Relaxed structures: Fm-3m Al(100) on Fm-3m TbAs(100)

17 cells of Al(100) on 8 of TbAs(100), with [053] along [001]; the film is strained by +0.4% and +0.4% in the plane and −0.4% along its normal. The learned potential PET-MAD placed the film on the substrate, for up to three pairs of terminations. DFT then relaxed up to 6 Å on each side of the interface, with the rest of the substrate held and the rest of the film rigid, and the same atoms of each slab alone.

The interface (Al102As32Tb32), relaxed in r2SCAN+rVV10:
166
Lattice="8.2364 8.2364 0 -8.2364 8.2364 0 0 0 34.56" pbc="T T F"
As -0.001 0.005 6.552
As -4.119 4.123 6.552
As -0.001 4.123 6.552
As 4.117 4.123 6.552
As -4.119 8.241 6.552
As -0.001 8.241 6.552
As 4.117 8.241 6.552
As -0.001 12.359 6.552
Tb -2.062 2.065 6.692
Tb 2.056 2.065 6.692
Tb -6.18 6.183 6.692
Tb -2.062 6.183 6.692
Tb 2.056 6.183 6.692
Tb 6.174 6.183 6.692
Tb -2.062 10.301 6.692
Tb 2.056 10.301 6.692
Tb 0 0.003 9.485
As -2.062 2.062 9.514
As 2.056 2.062 9.514
Tb -4.119 4.122 9.485
Tb 0 4.122 9.485
Tb 4.118 4.122 9.485
As -6.18 6.181 9.514
As -2.062 6.181 9.514
As 2.056 6.181 9.514
As 6.175 6.181 9.514
Tb -4.119 8.24 9.485
Tb 0 8.24 9.485
Tb 4.118 8.24 9.485
As -2.062 10.299 9.514
As 2.056 10.299 9.514
Tb 0 12.358 9.485
Tb 2.054 2.063 12.388
As -4.111 4.121 12.372
As -0.01 4.121 12.376
As 4.115 4.122 12.38
Tb -6.175 6.181 12.379
Tb -2.055 6.191 12.407
Tb 2.053 6.185 12.412
Tb 6.173 6.177 12.41
As -4.115 8.247 12.373
As 0 8.246 12.402
As 4.117 8.232 12.4
As 8.231 8.234 12.373
Tb -2.056 10.3 12.415
Tb 2.063 10.292 12.412
Tb 6.171 10.289 12.41
As 0.003 12.353 12.378
Tb -0.004 0.019 15.199
Tb 0.034 4.109 15.209
Tb 4.135 4.151 15.214
Tb -4.113 8.222 15.2
Tb -0.014 12.343 15.208
Tb 4.096 12.366 15.196
Tb 0.011 8.189 15.281
Tb 4.086 8.28 15.274
As -6.158 10.288 15.295
As 2.043 14.424 15.271
As -2.047 2.071 15.377
As -2.077 6.167 15.356
As 2.057 6.163 15.354
As 6.185 6.191 15.374
As -2.064 10.294 15.404
As 2.058 10.319 15.363
Al 1.465 1.953 17.779
Al -5.786 6.296 17.766
Al -1.931 7.262 17.823
Al 5.855 9.226 17.843
Al 0.523 5.837 17.922
Al 3.39 10.652 17.887
Al -2.892 11.135 17.9
Al -1.443 13.589 17.86
Al 4.38 6.839 18.034
Al 1.954 8.245 17.951
Al -0.467 9.666 17.997
Al -0.907 3.442 18.083
Al 2.983 4.366 18.092
Al -3.416 4.803 18.118
Al 0.92 12.136 18.135
Al -4.336 8.675 18.197
Al 0.034 16.042 18.202
Al -0.453 1.498 20.004
Al 0.993 3.89 20.008
Al -1.407 5.373 19.965
Al 2.434 6.332 19.96
Al -3.861 6.76 20.011
Al 6.29 7.293 19.975
Al 0.015 7.761 20.004
Al -6.275 8.244 20.017
Al 3.903 8.738 20.006
Al -2.369 9.193 19.973
Al 1.478 10.154 19.958
Al -4.826 10.681 19.987
Al 5.326 11.111 19.97
Al -0.983 11.649 20
Al 2.919 12.598 20.009
Al -3.349 13.077 20
Al 0.498 14.05 20.002
Al 1.476 1.951 21.989
Al -0.96 3.418 22.005
Al 2.936 4.381 22.015
Al -3.36 4.836 22.01
Al 0.512 5.82 22.002
Al -5.795 6.302 21.989
Al 4.373 6.79 22.008
Al -1.921 7.273 21.993
Al 1.958 8.245 22.007
Al -4.328 8.73 22.028
Al 5.84 9.215 21.993
Al -0.458 9.702 22.003
Al 3.403 10.672 21.998
Al -2.896 11.141 21.993
Al 0.978 12.107 22.019
Al -1.431 13.583 21.992
Al 0.009 16.001 22.032
Al -0.465 1.462 24.011
Al -2.887 2.916 24.011
Al 0.989 3.885 24.011
Al -1.434 5.338 24.011
Al 2.442 6.307 24.011
Al -3.856 6.792 24.011
Al 6.318 7.276 24.011
Al 0.02 7.761 24.011
Al -6.279 8.245 24.011
Al 3.896 8.73 24.011
Al -2.403 9.214 24.011
Al 1.473 10.183 24.011
Al -4.825 10.668 24.011
Al -0.949 11.637 24.011
Al 2.927 12.606 24.011
Al -3.372 13.09 24.011
Al 0.504 14.059 24.011
Al 1.473 1.947 26.017
Al -0.949 3.4 26.017
Al 2.927 4.369 26.017
Al -3.372 4.854 26.017
Al 0.504 5.823 26.017
Al -5.794 6.307 26.017
Al 4.38 6.792 26.017
Al -1.918 7.276 26.017
Al 1.958 8.245 26.017
Al -4.34 8.73 26.017
Al 5.834 9.214 26.017
Al -0.465 9.699 26.017
Al 3.411 10.668 26.017
Al -2.887 11.152 26.017
Al 0.989 12.121 26.017
Al -1.434 13.575 26.017
Al 0.02 15.997 26.017
Al -0.463 1.461 28.04
Al -2.886 2.914 28.04
Al 0.99 3.883 28.04
Al -1.432 5.337 28.04
Al 2.444 6.306 28.04
Al -3.855 6.79 28.04
Al 6.319 7.274 28.04
Al 0.021 7.759 28.04
Al -6.277 8.243 28.04
Al 3.897 8.728 28.04
Al -2.401 9.212 28.04
Al 1.475 10.181 28.04
Al -4.824 10.666 28.04
Al -0.948 11.635 28.04
Al 2.928 12.604 28.04
Al -3.37 13.088 28.04
Al 0.506 14.057 28.04

The strained slab of Fm-3m Al(100) alone (Al102), relaxed in r2SCAN+rVV10:
102
Lattice="8.2364 8.2364 0 -8.2364 8.2364 0 0 0 24" pbc="T T F"
Al 1.474 1.948 6.898
Al -0.949 3.401 6.898
Al 2.927 4.37 6.898
Al -3.371 4.854 6.898
Al 0.505 5.824 6.898
Al -5.794 6.308 6.898
Al 4.381 6.793 6.898
Al -1.918 7.277 6.898
Al 1.958 8.246 6.898
Al -4.34 8.73 6.898
Al 5.834 9.215 6.898
Al -0.464 9.699 6.898
Al 3.412 10.668 6.898
Al -2.887 11.153 6.898
Al 0.989 12.122 6.898
Al -1.433 13.575 6.898
Al 0.02 15.998 6.898
Al -0.464 1.463 8.964
Al -2.887 2.917 8.964
Al 0.989 3.886 8.964
Al -1.433 5.339 8.964
Al 2.442 6.308 8.964
Al -3.856 6.793 8.964
Al 6.319 7.277 8.964
Al 0.02 7.761 8.964
Al -6.278 8.246 8.964
Al 3.896 8.73 8.964
Al -2.402 9.215 8.964
Al 1.474 10.184 8.964
Al -4.825 10.668 8.964
Al -0.949 11.637 8.964
Al 2.927 12.607 8.964
Al -3.371 13.091 8.964
Al 0.505 14.06 8.964
Al 1.473 1.948 11.014
Al -0.949 3.401 11.014
Al 2.927 4.37 11.014
Al -3.372 4.855 11.014
Al 0.504 5.824 11.014
Al -5.794 6.308 11.014
Al 4.38 6.793 11.014
Al -1.918 7.277 11.014
Al 1.958 8.246 11.014
Al -4.34 8.73 11.014
Al 5.834 9.215 11.014
Al -0.465 9.7 11.014
Al 3.411 10.668 11.014
Al -2.887 11.153 11.014
Al 0.989 12.122 11.014
Al -1.434 13.575 11.014
Al 0.02 15.998 11.014
Al -0.465 1.463 13.007
Al -2.887 2.917 13.007
Al 0.989 3.885 13.007
Al -1.434 5.339 13.007
Al 2.442 6.308 13.007
Al -3.856 6.792 13.007
Al 6.318 7.277 13.007
Al 0.019 7.761 13.007
Al -6.279 8.246 13.007
Al 3.896 8.73 13.007
Al -2.403 9.215 13.007
Al 1.473 10.184 13.007
Al -4.825 10.668 13.007
Al -0.95 11.637 13.007
Al 2.927 12.606 13.007
Al -3.372 13.091 13.007
Al 0.504 14.06 13.007
Al 1.473 1.948 15.013
Al -0.949 3.401 15.013
Al 2.927 4.37 15.013
Al -3.372 4.854 15.013
Al 0.504 5.824 15.013
Al -5.794 6.308 15.013
Al 4.38 6.793 15.013
Al -1.918 7.277 15.013
Al 1.958 8.246 15.013
Al -4.341 8.73 15.013
Al 5.834 9.215 15.013
Al -0.465 9.7 15.013
Al 3.411 10.668 15.013
Al -2.887 11.153 15.013
Al 0.989 12.122 15.013
Al -1.434 13.575 15.013
Al 0.02 15.998 15.013
Al -0.464 1.461 17.036
Al -2.886 2.915 17.036
Al 0.99 3.884 17.036
Al -1.433 5.337 17.036
Al 2.443 6.306 17.036
Al -3.855 6.791 17.036
Al 6.319 7.275 17.036
Al 0.021 7.76 17.036
Al -6.277 8.244 17.036
Al 3.897 8.729 17.036
Al -2.402 9.213 17.036
Al 1.474 10.182 17.036
Al -4.824 10.667 17.036
Al -0.948 11.636 17.036
Al 2.928 12.605 17.036
Al -3.37 13.089 17.036
Al 0.505 14.058 17.036
